Relaxed crystal structures

Co3Ru6Ga7 (P4/mmm), relaxed in PBE:
{"group": "P4/mmm", "cell": {"a": 3.009, "c": 23.597}, "sites": [["Co", "1a", 0, 0, 0], ["Co", "2h", 0.5, 0.5, 0.0539], ["Ga", "2g", 0, 0, 0.1135], ["Ru", "2h", 0.5, 0.5, 0.1762], ["Ga", "2g", 0, 0, 0.2416], ["Ru", "2h", 0.5, 0.5, 0.3063], ["Ga", "2g", 0, 0, 0.3708], ["Ru", "2h", 0.5, 0.5, 0.4355], ["Ga", "1b", 0, 0, 0.5]]}

Co5Ru6Ga9 (R-3m), relaxed in PBE:
{"group": "R-3m", "cell": {"a": 4.19, "c": 51.713}, "sites": [["Co", "3a", 0, 0, 0], ["Ru", "6c", 0, 0, 0.0486], ["Ga", "6c", 0, 0, 0.1002], ["Ru", "6c", 0, 0, 0.1493], ["Ga", "6c", 0, 0, 0.2009], ["Ru", "6c", 0, 0, 0.2503], ["Ga", "6c", 0, 0, 0.3025], ["Co", "6c", 0, 0, 0.3492], ["Ga", "6c", 0, 0, 0.3997], ["Co", "6c", 0, 0, 0.4498], ["Ga", "3b", 0, 0, 0.5]]}
